Relaxed surfaces of ZrNb7 (R-3m)

Miller indices refer to the conventional cell with roughly a = 9.5 Å, c = 11.6 Å. A slab's termination, or an adsorbate's site, needn't be the most stable one. Unless it was free, the lattice is the bulk crystal's, which may come from another functional.

A (12-32) slab (56 Nb and 8 Zr atoms), relaxed in r2SCAN:
64
Lattice="9.4362 0 0 0 11.557 0 0 0 24.6156" pbc="T T F"
Zr 7.886 3.176 7.499
Nb 3.481 0.642 7.693
Nb 3.765 3.073 7.674
Nb 8.294 0.272 7.827
Nb 3.47 6.146 7.793
Nb 8.328 6.209 7.766
Nb 8.179 8.936 7.781
Nb 3.626 8.957 7.824
Zr 1.141 4.328 8.673
Nb 5.903 1.461 8.906
Nb 5.866 7.187 8.919
Nb 5.938 10.02 8.932
Nb 1.113 10.084 8.907
Nb 1.147 1.399 8.983
Nb 5.836 4.324 8.985
Nb 1.187 7.255 8.957
Nb 8.264 2.354 10.242
Nb 8.226 5.252 10.229
Nb 8.247 8.129 10.249
Zr 3.518 11.004 10.184
Nb 3.505 2.379 10.337
Nb 3.528 5.251 10.264
Nb 3.539 8.084 10.267
Nb 8.257 11.004 10.257
Nb 1.214 6.196 11.603
Nb 5.854 6.19 11.624
Nb 1.182 9.136 11.6
Nb 1.147 0.469 11.69
Zr 5.906 0.478 11.713
Nb 1.168 3.341 11.651
Nb 5.882 3.392 11.701
Nb 5.896 9.063 11.7
Nb 8.273 4.313 12.914
Nb 3.571 7.235 12.926
Zr 8.249 7.227 12.903
Nb 8.258 10.199 12.916
Nb 3.504 1.508 13.013
Nb 8.3 1.515 12.992
Nb 3.55 4.363 12.965
Nb 3.536 10.125 13.016
Nb 1.213 5.326 14.279
Nb 1.179 11.178 14.349
Nb 1.19 2.454 14.351
Nb 5.928 2.453 14.387
Nb 5.89 5.351 14.373
Zr 1.2 8.257 14.432
Nb 5.897 8.257 14.358
Nb 5.907 11.133 14.367
Nb 8.318 3.38 15.63
Nb 3.571 6.306 15.632
Nb 3.531 0.45 15.658
Nb 8.288 0.518 15.696
Nb 8.252 6.244 15.709
Nb 3.605 9.178 15.709
Nb 8.216 9.242 15.684
Zr 3.577 3.377 15.942
Nb 5.826 1.495 16.85
Nb 1.248 1.559 16.823
Nb 5.86 7.433 16.789
Nb 1.092 10.304 16.791
Nb 5.975 10.326 16.835
Nb 0.953 4.632 16.942
Nb 1.237 7.063 16.923
Zr 6.268 4.529 17.116

A (10-14) slab (56 Nb and 8 Zr atoms), relaxed in r2SCAN with the first 32 atoms held:
64
Lattice="9.4362 0 0 0 11.557 0 0 0 24.596" pbc="T T F"
Nb 2.395 7.208 10.224
Nb 7.042 7.208 10.224
Nb 2.317 10.094 10.224
Nb 7.119 10.094 10.224
Nb 2.317 1.463 10.264
Nb 7.119 1.463 10.264
Nb 2.395 4.349 10.264
Nb 7.042 4.349 10.264
Nb 0 2.393 11.648
Nb 4.718 2.458 11.61
Nb 0 5.247 11.602
Nb 4.718 5.312 11.564
Nb 4.718 8.143 11.606
Zr 0 8.2 11.568
Nb 0 11.119 11.607
Zr 4.718 11.062 11.644
Nb 2.324 3.356 12.948
Nb 7.113 3.356 12.948
Nb 2.401 6.241 12.948
Nb 7.035 6.241 12.948
Nb 2.324 0.496 12.988
Nb 7.113 0.496 12.988
Nb 2.401 9.168 12.988
Nb 7.035 9.168 12.988
Nb 4.718 1.395 14.326
Nb 0 1.459 14.288
Nb 0 4.291 14.33
Zr 4.718 4.347 14.292
Nb 4.718 7.267 14.331
Nb 0 10.162 14.334
Zr 0 7.21 14.368
Nb 4.718 10.098 14.372
Nb 2.577 2.343 7.739
Nb 6.859 2.343 7.739
Nb 2.302 5.227 7.749
Nb 7.135 5.227 7.749
Nb 2.477 8.062 7.749
Nb 6.959 8.062 7.749
Nb 2.08 10.929 7.743
Nb 7.356 10.929 7.743
Zr 4.718 0.535 8.677
Zr 0 3.437 8.707
Nb 0 9.173 8.809
Nb 0 6.321 8.942
Nb 4.718 6.285 8.874
Nb 0 0.484 8.985
Nb 4.718 3.443 8.956
Nb 4.718 9.125 8.972
Nb 2.345 2.345 15.654
Nb 7.092 2.345 15.654
Nb 2.35 5.225 15.709
Nb 7.086 5.225 15.709
Nb 2.409 8.159 15.681
Nb 7.027 8.159 15.681
Nb 2.346 11.012 15.669
Nb 7.09 11.012 15.669
Nb 0 9.172 16.727
Nb 4.718 0.515 16.796
Nb 4.718 6.341 16.769
Nb 4.718 9.304 16.832
Nb 0 3.589 16.911
Nb 0 6.095 16.931
Zr 0 0.635 17.015
Zr 4.718 3.494 17.159

A (11-20) slab (84 Nb and 12 Zr atoms), relaxed in r2SCAN:
96
Lattice="6.6724 0 0 -0.0001 18.8724 0 0 0 29.1544" pbc="T T F"
Zr 0.84 15.393 7.601
Nb 0.853 1.16 7.833
Nb 4.144 1.164 7.813
Zr 5.831 3.545 7.764
Nb 4.175 15.559 7.793
Nb 2.529 17.752 7.751
Nb 5.813 17.753 7.767
Nb 2.495 3.379 7.96
Nb 0.909 8.321 9.832
Nb 4.119 8.34 9.823
Nb 2.556 10.584 9.784
Nb 5.781 10.604 9.799
Nb 0.825 12.858 9.826
Nb 4.183 12.894 9.781
Nb 2.494 6.006 9.891
Nb 5.857 6.041 9.935
Nb 2.522 15.263 9.856
Nb 5.828 15.28 9.872
Nb 0.857 17.624 9.917
Nb 2.522 1.158 10.026
Nb 5.814 1.19 9.97
Nb 0.845 3.547 10.023
Nb 4.152 3.565 10.008
Nb 4.15 17.659 9.971
Nb 2.527 8.294 12.143
Zr 5.833 8.308 12.142
Zr 0.851 10.691 12.131
Nb 4.152 10.704 12.119
Nb 2.525 12.974 12.128
Nb 5.818 12.973 12.124
Nb 0.857 5.977 12.184
Nb 4.152 5.977 12.173
Nb 0.86 15.174 12.203
Nb 4.143 15.176 12.198
Nb 2.528 3.64 12.29
Nb 5.812 3.645 12.296
Nb 2.516 17.539 12.298
Zr 5.829 17.534 12.328
Zr 0.838 1.173 12.366
Nb 4.155 1.161 12.354
Nb 0.868 3.598 14.507
Nb 4.143 3.596 14.507
Nb 2.537 6.038 14.482
Nb 5.803 6.034 14.486
Nb 2.529 1.122 14.647
Nb 5.804 1.12 14.647
Nb 0.866 8.377 14.576
Nb 4.147 8.378 14.562
Nb 2.536 10.665 14.596
Nb 5.806 10.654 14.601
Nb 0.867 12.937 14.553
Nb 4.137 12.926 14.558
Nb 2.525 15.212 14.592
Nb 5.807 15.214 14.578
Nb 0.869 17.556 14.668
Nb 4.135 17.553 14.672
Zr 5.834 3.545 16.788
Nb 2.518 3.557 16.801
Zr 0.844 6.057 16.826
Nb 0.861 1.073 16.858
Nb 4.144 1.078 16.865
Nb 4.156 6.051 16.857
Nb 2.529 8.415 16.956
Nb 5.812 8.416 16.951
Nb 0.855 10.617 17.031
Nb 4.147 10.617 17.026
Nb 2.521 12.887 17.036
Zr 5.821 12.899 17.024
Zr 0.839 15.282 17.012
Nb 4.145 15.296 17.011
Nb 2.52 17.613 16.982
Nb 5.815 17.613 16.97
Nb 2.521 1.153 19.146
Nb 5.827 1.171 19.131
Nb 4.151 3.56 19.128
Nb 0.859 3.528 19.184
Nb 2.522 5.932 19.183
Nb 5.816 5.967 19.237
Nb 0.815 17.55 19.219
Nb 0.844 8.311 19.283
Nb 4.151 8.328 19.298
Nb 5.848 10.733 19.328
Nb 2.554 15.251 19.332
Nb 5.764 15.27 19.322
Nb 4.178 17.585 19.264
Nb 2.489 10.697 19.373
Nb 0.891 12.987 19.355
Nb 4.116 13.006 19.37
Nb 4.177 1.339 21.194
Nb 2.528 3.554 21.342
Nb 5.819 3.558 21.322
Zr 0.841 1.173 21.39
Nb 0.859 5.837 21.387
Nb 4.144 5.838 21.403
Nb 2.498 8.032 21.361
Zr 5.832 8.197 21.554
